Relaxed surfaces of CaZnF4 (I41/a)

Miller indices refer to the conventional cell with roughly a = 5.3 Å, c = 11.1 Å. A slab's termination, or an adsorbate's site, needn't be the most stable one. Unless it was free, the lattice is the bulk crystal's, which may come from another functional.

A (001) slab (4 Ca, 16 F and 4 Zn atoms), relaxed in r2SCAN:
24
Lattice="5.2563 0 0 0 5.2563 0 0 0 25.2215" pbc="T T F"
F 4.149 0.005 7.561
F 1.108 2.623 7.561
Zn 0 1.314 8.357
Ca 2.628 3.942 8.553
F 1.363 0.366 9.376
F 3.894 2.262 9.376
F 1.401 3.029 10.317
F 3.855 4.855 10.317
Ca 2.628 1.314 11.216
Zn 0 3.942 11.26
F 0.945 0.073 12.194
F 4.311 2.556 12.194
F 3.573 0.073 13.028
F 1.683 2.556 13.028
Ca 0 1.314 14.006
Zn 2.628 3.942 13.961
F 4.03 3.029 14.905
F 1.227 4.855 14.905
F 3.991 0.366 15.846
F 1.265 2.262 15.846
Ca 0 3.942 16.669
Zn 2.628 1.314 16.865
F 1.521 0.005 17.66
F 3.736 2.623 17.66

A (112) slab (8 Ca, 32 F and 8 Zn atoms), relaxed in r2SCAN:
48
Lattice="6.6324 0 0 0 7.4335 0 0 0 26.6096" pbc="T T F"
F 3.405 0.301 7.47
F 3.379 4.739 7.92
F 0.651 3.01 8.237
F 0.58 6.201 8.236
Ca 1.672 0.866 8.634
Ca 4.775 6.43 8.584
Zn 1.653 4.643 8.659
F 5.903 0.96 8.862
Zn 5.245 2.708 9.096
F 3.355 2.352 9.473
F 5.488 4.507 9.607
F 2.871 6.69 9.905
F 1.535 4.314 10.594
F 1.275 1.249 10.895
F 5.422 6.746 11.037
F 5.309 2.512 11.318
Ca 2.882 2.767 11.709
Zn 6.267 0.857 11.794
Ca 6.222 4.679 11.778
Zn 2.961 6.494 11.809
F 3.869 4.823 12.148
F 1.144 6.272 12.534
F 3.502 0.737 12.582
F 0.908 3.057 12.92
F 6.108 0.66 13.69
F 3.514 2.979 14.028
F 5.872 4.879 14.076
F 3.148 6.327 14.462
Zn 0.749 2.859 14.816
Zn 4.055 4.656 14.8
Ca 0.794 6.471 14.832
Ca 4.134 0.95 14.901
F 1.707 1.205 15.291
F 1.594 4.404 15.573
F 5.741 2.468 15.715
F 5.481 6.836 16.016
F 4.145 4.46 16.705
F 1.528 6.643 17.002
F 3.661 1.364 17.137
Zn 1.771 1.009 17.514
F 1.113 2.757 17.748
Ca 5.345 2.851 17.975
Ca 2.241 4.72 18.025
Zn 5.363 6.508 17.951
F 6.365 0.707 18.373
F 6.436 4.949 18.374
F 3.637 6.412 18.689
F 3.611 3.415 19.139

A (114) slab (10 Ca, 40 F and 10 Zn atoms), relaxed in r2SCAN:
60
Lattice="7.4335 0 0 3.7168 9.2429 0 0 0 26.8911" pbc="T T F"
F 8.143 4.284 7.61
F 4.723 4.206 7.775
Zn 6.463 4.723 8.389
F 6.224 6.636 8.39
F 10.078 7.16 8.418
Ca 2.685 4.786 8.507
Ca 4.68 7.668 9.638
F 4.534 0.976 9.691
Zn 8.566 7.673 9.691
F 1.144 0.726 9.929
F 8.537 5.741 9.909
F 6.705 3.731 10.105
F 4.204 5.495 10.102
F 2.458 3.292 10.275
F 6.861 8.085 10.51
Zn 2.876 1.414 10.563
F 10.093 8.5 10.591
Ca 6.492 1.566 10.771
Ca 8.377 4.592 11.804
Zn 4.676 4.697 11.784
F 4.924 2.791 11.961
F 4.549 7.391 11.953
F 8.04 2.398 12.28
F 8.657 6.956 12.347
F 3.118 0.804 12.38
F 6.329 5.459 12.38
F 3.012 4.938 12.721
F 6.212 0.523 12.84
Zn 10.305 7.866 12.815
Ca 6.605 7.791 12.895
Ca 4.546 1.727 13.996
Zn 0.846 1.653 14.076
F 4.939 8.996 14.051
F 8.138 4.58 14.17
F 2.493 2.563 14.544
F 4.821 4.059 14.511
F 8.032 8.714 14.511
F 3.11 7.121 14.611
F 6.601 2.128 14.938
F 6.226 6.727 14.93
Zn 6.474 4.821 15.107
Ca 2.773 4.926 15.087
Ca 4.659 7.953 16.12
F 1.057 1.019 16.3
Zn 8.274 8.104 16.328
F 4.289 1.433 16.382
F 8.692 6.227 16.616
F 6.946 4.023 16.789
F 4.446 5.787 16.786
F 2.613 3.777 16.983
F 10.007 8.793 16.962
Zn 2.585 1.845 17.2
F 6.616 8.542 17.201
Ca 6.471 1.85 17.253
Ca 8.466 4.732 18.384
F 1.072 2.359 18.473
F 4.926 2.882 18.501
Zn 4.687 4.795 18.502
F 6.427 5.312 19.117
F 3.007 5.235 19.282

A (213) slab (12 Ca, 48 F and 12 Zn atoms), relaxed in r2SCAN:
72
Lattice="6.6324 0 0 2.0829 11.5674 0 0 0 27.7818" pbc="T T F"
F 5.269 9.272 7.686
F 2.698 10.961 8.048
F 3.599 0.793 8.15
Zn 3.584 9.277 8.538
Ca 6.881 10.582 8.618
F 1.637 8.771 8.835
Ca 1.712 0.978 9.245
F 0.641 3.023 9.393
F 3.49 4.778 9.528
F 5.873 0.791 9.787
F 3.761 7.801 9.818
F 4.759 10.498 9.965
Zn 5.174 2.494 10.176
Zn 1.789 4.383 10.247
F 7.299 5.983 10.204
F 3.266 2.239 10.486
Ca 4.981 6.13 10.685
Ca 1.689 7.921 10.981
F 7.35 10.147 11
F 5.543 4.032 11.179
F 5.986 8.033 11.415
F 1.242 0.718 11.517
Zn 5.13 9.718 11.743
F 2.988 6.143 11.86
Zn 8.237 11.566 11.978
F 1.585 3.758 12.098
F 3.241 9.314 12.144
F 5.237 1.724 12.31
Ca 2.836 1.879 12.75
F 5.552 11.251 12.839
F 5.55 5.865 13.008
F 7.957 7.681 13.308
Ca 6.223 3.673 13.359
Zn 2.832 5.443 13.646
F 8.169 10.788 13.745
F 3.85 3.774 13.759
F 0.93 1.905 14.037
F 5.249 8.919 14.023
Zn 6.267 7.25 14.136
Ca 2.876 9.02 14.423
F 1.142 5.011 14.473
F 3.549 6.827 14.774
F 3.547 1.442 14.943
Ca 6.263 10.813 15.032
F 3.862 10.968 15.471
F 5.858 3.379 15.638
F 7.514 8.934 15.684
Zn 0.862 1.127 15.804
F 6.111 6.549 15.922
Zn 3.969 2.974 16.039
F 5.774 0.407 16.264
F 3.113 4.66 16.366
F 3.556 8.661 16.603
F 1.749 2.546 16.782
Ca 7.41 4.771 16.8
Ca 4.118 6.563 17.097
F 5.833 10.454 17.296
Zn 7.31 8.309 17.535
F 1.8 6.709 17.578
Zn 3.925 10.199 17.606
F 4.34 2.195 17.816
F 1.144 0.334 17.995
F 5.338 4.891 17.964
F 5.609 7.914 18.254
F 1.825 9.669 18.389
Ca 5.304 0.147 18.537
F 0.83 3.922 18.947
Ca 2.218 2.111 19.164
Zn 5.515 3.416 19.244
F 3.418 0.332 19.632
F 6.401 1.731 19.733
F 3.831 3.42 20.095
